Relaxed structures: TiSe5

The amount of Bi in TiSe5 was varied, by putting it in place of one Se atom (3-fold site) in cells of 36, 24 and 12 atoms. In each cell the atoms and the lattice relaxed.

TiSe5 (Cmcm), relaxed in vdW-DF3-opt1 (Quantum ESPRESSO):
{"group": "Cmcm", "cell": {"a": 3.554, "b": 13.307, "c": 12.103}, "sites": [["Se", "4c", 0, 0.1712, 0.25], ["Se", "8f", 0, 0.2861, 0.5642], ["Se", "8f", 0, 0.4302, 0.1525], ["Ti", "4c", 0, 0.1829, 0.75]]}

TiSe5 (Cmcm), relaxed in HSE06+D3(BJ) (our DFT code):
{"group": "Cmcm", "cell": {"a": 3.511, "b": 12.921, "c": 11.939}, "sites": [["Se", "4c", 0, 0.1706, 0.25], ["Se", "8f", 0, 0.2859, 0.562], ["Se", "8f", 0, 0.4344, 0.1527], ["Ti", "4c", 0, 0.1818, 0.75]]}

Bi substituting for Se (3-fold site) in TiSe5 (Cmcm), 3.33% Bi, spin-polarized, relaxed in r2SCAN+D3(BJ) (our DFT code):
36
Lattice="-5.3192 6.7563 -0.1079 5.3192 6.7563 -0.1079 0 0.2126 -12.207" pbc="T T T"
Se -1.776 10.759 -11.587
Se 1.773 10.764 -11.556
Se 0.003 4.003 -11.479
Se -3.546 7.831 -10.489
Se -0.01 7.843 -10.513
Se 3.556 7.843 -10.513
Ti 1.773 9.334 -9.33
Ti -1.772 9.365 -9.324
Se 0.006 11.281 -9.295
Ti -0.001 2.609 -9.216
Se -1.779 4.524 -9.187
Se 1.773 4.535 -9.216
Se -3.546 7.845 -8.158
Se -0.007 7.811 -8.179
Se 3.553 7.811 -8.179
Se -1.754 10.734 -7.037
Se 1.773 10.654 -7.049
Se -0.019 3.978 -6.929
Se 0.001 9.766 -5.471
Se -1.774 3.01 -5.363
Se 1.773 3.07 -5.414
Bi -3.546 6.208 -4.54
Se -0.026 5.936 -4.199
Se 3.573 5.936 -4.199
Se 1.773 9.169 -3.261
Se -1.789 9.169 -3.215
Ti 0.008 11.091 -3.183
Se 0.016 2.413 -3.107
Ti -1.781 4.335 -3.075
Ti 1.773 4.336 -3.081
Se -3.546 5.883 -1.924
Se 0.005 5.852 -1.877
Se 3.542 5.852 -1.877
Se 1.773 2.898 -0.856
Se 0.015 9.681 -0.921
Se -1.788 2.925 -0.813

Bi substituting for Se (3-fold site) in TiSe5 (Cmcm), 3.33% Bi, spin-polarized, relaxed in rVV10 (our DFT code):
36
Lattice="-5.449 6.7508 -0.2444 5.449 6.7508 -0.2444 0 0.4557 -12.4208" pbc="T T T"
Se -1.82 11.011 -11.967
Se 1.816 11.021 -11.951
Se 0.004 4.261 -11.722
Se -0.009 8.043 -10.962
Se 3.642 8.043 -10.962
Se -3.633 8.018 -10.934
Ti -1.816 9.537 -9.708
Ti 1.816 9.514 -9.722
Se 0.003 11.493 -9.615
Ti -0.001 2.786 -9.464
Se -1.82 4.742 -9.37
Se 1.816 4.748 -9.407
Se -0.003 7.955 -8.575
Se 3.636 7.955 -8.575
Se -3.633 7.988 -8.547
Se 1.816 10.816 -7.38
Se -1.8 10.874 -7.355
Se -0.016 4.123 -7.111
Se 0.006 9.852 -5.786
Se 1.816 3.129 -5.592
Se -1.822 3.101 -5.541
Bi -3.633 6.362 -4.664
Se -0.002 5.989 -4.313
Se 3.635 5.989 -4.313
Se -1.836 9.162 -3.45
Se 1.816 9.209 -3.534
Ti -0.029 11.134 -3.43
Se 0.02 2.412 -3.206
Ti -1.787 4.383 -3.185
Ti 1.816 4.367 -3.176
Se -3.633 5.897 -2.019
Se 0.015 5.891 -1.934
Se 3.618 5.891 -1.934
Se 0.013 9.691 -1.148
Se -1.83 2.94 -0.904
Se 1.816 2.901 -0.917

Bi substituting for Se (3-fold site) in TiSe5 (Cmcm), 5% Bi, relaxed in r2SCAN+D3(BJ) (our DFT code):
24
Lattice="-1.7839 6.7793 -0.1108 7.0762 -0.0166 0.0018 -3.5417 0.2272 -12.2019" pbc="T T T"
Se -3.549 4.031 -11.468
Se -0.009 4.029 -11.441
Se -1.779 1.097 -10.404
Se 1.746 1.082 -10.401
Ti -0.012 2.604 -9.206
Ti 3.521 2.585 -9.223
Se -1.781 4.537 -9.154
Se 1.761 4.529 -9.154
Se -1.789 1.067 -8.069
Se 1.752 1.057 -8.066
Se 3.515 3.922 -6.962
Se -0.006 3.959 -6.917
Se -1.785 3.045 -5.384
Se 1.754 3.008 -5.363
Bi 3.55 6.215 -4.539
Se 0.001 5.998 -4.209
Se -0.006 2.412 -3.05
Se 3.528 2.417 -3.09
Ti -1.772 4.346 -3.086
Ti 1.768 4.348 -3.084
Se 0.001 5.877 -1.889
Se 3.54 5.867 -1.923
Se 1.768 2.933 -0.827
Se 5.288 2.919 -0.822

Bi substituting for Se (3-fold site) in TiSe5 (Cmcm), 5% Bi, relaxed in rVV10 (our DFT code):
24
Lattice="-1.8231 6.7865 -0.2363 7.2374 -0.015 0.0049 -3.6271 0.4478 -12.4184" pbc="T T T"
Se -3.63 4.269 -11.712
Se -0.007 4.276 -11.679
Se -1.819 1.281 -10.704
Se 1.783 1.265 -10.703
Ti 3.596 2.75 -9.466
Ti -0.016 2.772 -9.446
Se -1.828 4.741 -9.353
Se 1.796 4.734 -9.353
Se -1.838 1.205 -8.313
Se 1.785 1.194 -8.312
Se -0.017 4.104 -7.091
Se 3.579 4.071 -7.148
Se -1.828 3.122 -5.548
Se 1.795 3.085 -5.528
Bi 3.635 6.334 -4.662
Se 0.002 6.07 -4.309
Se -0.01 2.426 -3.164
Se 3.616 2.444 -3.223
Ti -1.792 4.392 -3.181
Ti 1.798 4.394 -3.182
Se 3.624 5.904 -1.997
Se 0.005 5.921 -1.934
Se 1.81 2.945 -0.902
Se 5.406 2.931 -0.887

Bi substituting for Se (3-fold site) in TiSe5 (Cmcm), 10% Bi, relaxed in r2SCAN+D3(BJ) (our DFT code):
12
Lattice="-3.5081 0 0 -1.754 6.8961 -0.144 0 0.2783 -12.2804" pbc="T T T"
Se -3.508 4.162 -11.513
Se -1.754 1.183 -10.501
Ti -3.508 2.686 -9.293
Se -1.754 4.634 -9.149
Se -1.754 1.134 -8.162
Se -3.508 3.994 -7.003
Se -1.754 3.075 -5.424
Bi -3.508 6.377 -4.583
Ti -1.754 4.372 -3.11
Se -3.508 2.458 -3.016
Se -3.508 5.961 -1.978
Se -1.754 3.01 -0.814

Bi substituting for Se (3-fold site) in TiSe5 (Cmcm), 10% Bi, relaxed in rVV10 (our DFT code):
12
Lattice="-3.5941 0 0 -1.797 6.8482 -0.1477 0 0.2779 -12.5192" pbc="T T T"
Se -3.594 4.193 -11.721
Se -1.797 1.172 -10.727
Ti -3.594 2.675 -9.482
Se -1.797 4.66 -9.31
Se -1.797 1.109 -8.332
Se -3.594 3.988 -7.153
Se -1.797 3.032 -5.53
Bi -3.594 6.362 -4.702
Ti -1.797 4.304 -3.166
Se -3.594 2.369 -3.033
Se -3.594 5.911 -2.042
Se -1.797 2.983 -0.804

Bi substituting for Se (3-fold site) in TiSe5 (Cmcm), 10% Bi, relaxed in vdW-DF3-opt1 (Quantum ESPRESSO):
12
Lattice="-3.5148 0 0 -1.7574 6.7441 -0.1225 0 0.2344 -12.2624" pbc="T T T"
Se -3.515 4.086 -11.474
Se -1.757 1.136 -10.491
Ti -3.515 2.621 -9.274
Se -1.757 4.583 -9.125
Se -1.757 1.095 -8.12
Se -3.515 3.927 -7.011
Se -1.757 2.972 -5.405
Bi -3.515 6.236 -4.586
Ti -1.757 4.218 -3.095
Se -3.515 2.298 -2.97
Se -3.515 5.788 -1.963
Se -1.757 2.911 -0.796
